Relaxed surfaces of GaBCu2S4 (I-42m)

Miller indices refer to the conventional cell with roughly a = 5.0 Å, c = 10.2 Å. A slab's termination, or an adsorbate's site, needn't be the most stable one. Unless it was free, the lattice is the bulk crystal's, which may come from another functional.

A (102) slab (6 B, 12 Cu, 6 Ga and 24 S atoms), relaxed in r2SCAN+rVV10:
48
Lattice="4.978 0 0 0 14.3715 0 0 0 23.473" pbc="T T F"
S 3.815 1.872 6.756
S 3.993 8.765 7.021
S 3.828 5.711 7.168
S 3.455 12.585 7.405
Cu 4.626 3.695 7.631
B 4.704 7.271 7.724
Cu 4.656 10.726 7.711
Ga 4.634 0.113 7.752
Cu 2.788 1.874 8.804
Cu 2.655 9.108 8.843
S 1.18 7.345 8.887
Ga 2.515 5.428 9.038
S 1.425 11.018 9.033
B 2.479 12.639 9.054
S 1.494 14.34 9.098
S 1.177 3.589 9.238
S 3.6 12.757 10.685
Cu 0.011 0.169 10.789
S 3.915 2.151 10.785
B 0.072 3.738 10.864
S 3.968 5.365 10.861
Cu 0.08 7.337 10.877
Ga 0.018 10.91 10.856
S 3.613 9.079 10.971
S 1.124 3.857 12.502
Ga 2.507 2.025 12.617
Cu 2.569 5.599 12.596
S 1.479 7.571 12.612
B 2.561 9.198 12.609
S 1.426 10.785 12.688
Cu 2.5 12.767 12.684
S 1.111 0.178 12.788
S 3.666 9.347 14.235
B 4.968 0.297 14.419
S 3.914 1.918 14.44
Ga 0.026 7.508 14.435
S 3.983 12.968 14.375
Cu 0.166 3.828 14.63
S 3.669 5.591 14.586
Cu 0.299 11.062 14.669
B 2.215 5.665 15.749
Ga 2.145 12.822 15.721
Cu 2.167 2.209 15.762
Cu 2.137 9.24 15.842
S 0.966 0.351 16.068
S 1.339 7.225 16.305
S 1.504 4.171 16.452
S 1.326 11.064 16.717

A (103) slab (8 B, 16 Cu, 8 Ga and 32 S atoms), relaxed in r2SCAN+rVV10 with the first 22 atoms held:
64
Lattice="9.4237 0 0 2.6296 9.6024 0 0 0 25.4928" pbc="T T F"
S 6.195 2.014 10.981
S 7.51 6.815 10.981
Cu 7.782 0.45 11.327
Cu 9.096 5.251 11.327
S 9.781 1.353 11.85
S 11.095 6.154 11.85
Ga 3.07 4.321 12.037
Ga 4.385 9.122 12.037
S 3.892 0.385 12.223
S 5.207 5.186 12.223
Cu 6.467 3.39 12.746
Cu 7.782 8.192 12.746
S 8.629 3.928 13.093
S 9.944 8.729 13.093
B 9.864 2.46 13.456
B 11.179 7.261 13.456
S 2.25 3.094 13.819
S 3.565 7.896 13.819
Cu 3.837 1.53 14.166
Cu 5.152 6.331 14.166
S 5.836 2.433 14.689
S 7.151 7.234 14.689
S 7.408 1.982 7.354
S 8.507 6.549 7.452
Cu 5.469 1.279 7.72
S 0.748 0.889 7.815
S 2.044 5.667 7.872
B 8.442 0.662 8.225
B 9.727 5.44 8.27
Cu 3.542 4.485 8.919
S 5.651 5.194 8.937
Cu 4.716 9.227 8.92
S 4.223 0.23 9.039
Ga 8.306 7.995 9.144
Ga 6.988 3.386 9.226
S 9.215 4.047 9.435
S 10.49 8.903 9.365
Cu 1.004 2.117 9.739
Cu 2.28 6.953 9.739
S 3.117 2.805 10.266
S 4.4 7.589 10.307
B 4.388 1.391 10.65
B 5.715 6.165 10.598
Ga 7.265 0.629 14.844
Ga 8.53 5.389 14.902
S 10.697 6.177 15.036
S 9.403 1.403 15.063
Cu 2.421 4.224 15.812
Cu 3.766 9.019 15.819
S 3.333 0.175 15.909
S 4.6 5.004 15.894
B 5.962 3.644 16.279
B 7.271 8.321 16.322
S 9.133 8.929 16.617
Cu 9.394 2.924 16.657
S 7.689 4.323 16.728
Cu 10.929 7.605 16.672
Ga 3.361 2.057 17.198
Ga 4.82 6.852 17.25
Cu 6.212 1.018 17.821
S 1.738 3.36 17.833
S 6.843 7.465 17.924
S 3.187 8.158 17.882
S 5.337 2.916 17.991

A (110) slab (6 B, 12 Cu, 6 Ga and 24 S atoms), relaxed in r2SCAN+rVV10 with the first 16 atoms held:
48
Lattice="6.2645 0 0 -1.6468 11.6471 0 0 0 23.1587" pbc="T T F"
S 3.296 2.239 10.59
S -0.66 8.062 10.59
Cu 3.132 0 10.809
Cu 1.154 2.912 10.809
Cu -0.823 5.824 10.809
Cu 3.463 8.735 10.809
S 1.318 5.15 11.027
S 3.627 10.974 11.027
B 0 0 12.569
S 0.125 1.948 12.569
Ga 4.287 2.912 12.569
S 4.166 5.222 12.569
B 2.309 5.824 12.569
S 2.434 7.772 12.569
Ga 0.331 8.735 12.569
S 0.21 11.045 12.569
S 1.534 5.288 6.931
S 3.658 11.002 7.013
S -0.552 8.058 7.449
S 3.333 2.338 7.457
Cu 3.403 0.165 7.732
Cu 1.305 3.291 7.717
Cu -0.406 5.824 7.703
Cu 3.724 8.931 7.714
S -0.141 2.276 9.028
B 4.248 2.91 8.999
S 4.396 4.871 9.04
Ga 2.266 5.801 9.005
S 2.18 8.112 9.046
B 0.309 8.695 8.998
S 0.409 10.665 9.035
Ga 4.546 11.591 8.964
S 1.349 5.156 14.086
S 3.6 10.97 14.074
Cu 3.029 0.046 14.43
Cu 1.184 2.883 14.395
Cu -0.815 5.798 14.381
Cu 3.416 8.671 14.411
S 3.414 2.287 14.621
S -0.63 8.121 14.604
Ga 0.371 0.282 15.538
B 4.679 3.169 15.714
B 0.638 8.98 15.694
S 4.515 4.844 16.254
S 2.148 8.238 16.26
S 0.457 10.737 16.348
S -0.033 2.334 16.353
Ga 1.885 5.555 16.536

A (111) slab (7 B, 14 Cu, 7 Ga and 28 S atoms), relaxed in r2SCAN+rVV10 with the first 20 atoms held:
56
Lattice="7.04 0 0 -3.52 10.9456 0 0 0 25.3575" pbc="T T F"
Ga 0 9.814 10.788
B 3.52 9.814 10.788
S 0 5.546 10.966
S 3.52 5.405 11.381
Cu -1.76 6.794 11.622
Cu 1.76 6.794 11.622
S 1.979 2.64 12.069
S 5.061 2.64 12.069
Ga 0 3.775 12.455
B 3.52 3.775 12.455
S 3.52 10.452 12.633
S 0 10.312 13.047
Cu 1.76 0.755 13.288
Cu 5.28 0.755 13.288
S -1.541 7.547 13.736
S 1.541 7.547 13.736
B 0 8.682 14.121
Ga 3.52 8.682 14.121
S 3.52 4.414 14.299
S 0 4.273 14.714
S -1.489 9.895 6.801
S 1.489 9.895 6.801
S 3.52 6.679 7.549
B 0 10.493 7.724
Ga 3.52 10.063 7.896
S 0 6.571 7.969
Cu -1.819 7.939 8.206
Cu 1.819 7.939 8.206
S 1.539 3.849 8.573
S 5.5 3.849 8.573
B 0 4.984 9.042
Ga 3.52 4.959 9.03
S 3.52 0.613 9.242
S 0 0.465 9.721
Cu 1.719 1.995 9.858
Cu 5.321 1.995 9.858
S -1.97 8.682 10.376
S 1.97 8.682 10.376
Cu -1.734 5.694 15.068
Cu 1.734 5.694 15.068
S 1.552 1.529 15.414
S 5.488 1.529 15.414
B 0 2.658 15.83
Ga 3.52 2.697 15.85
S 0 9.266 15.923
Cu -1.817 10.452 16.131
Cu 1.817 10.452 16.131
S 3.52 9.111 16.454
B 3.52 7.308 17.002
S -1.902 6.538 17.23
S 1.902 6.538 17.23
S 0 3.107 17.655
Cu 1.786 4.392 17.677
Cu 5.254 4.392 17.677
S 3.52 3.102 18.04
Ga 0 8.159 18.186
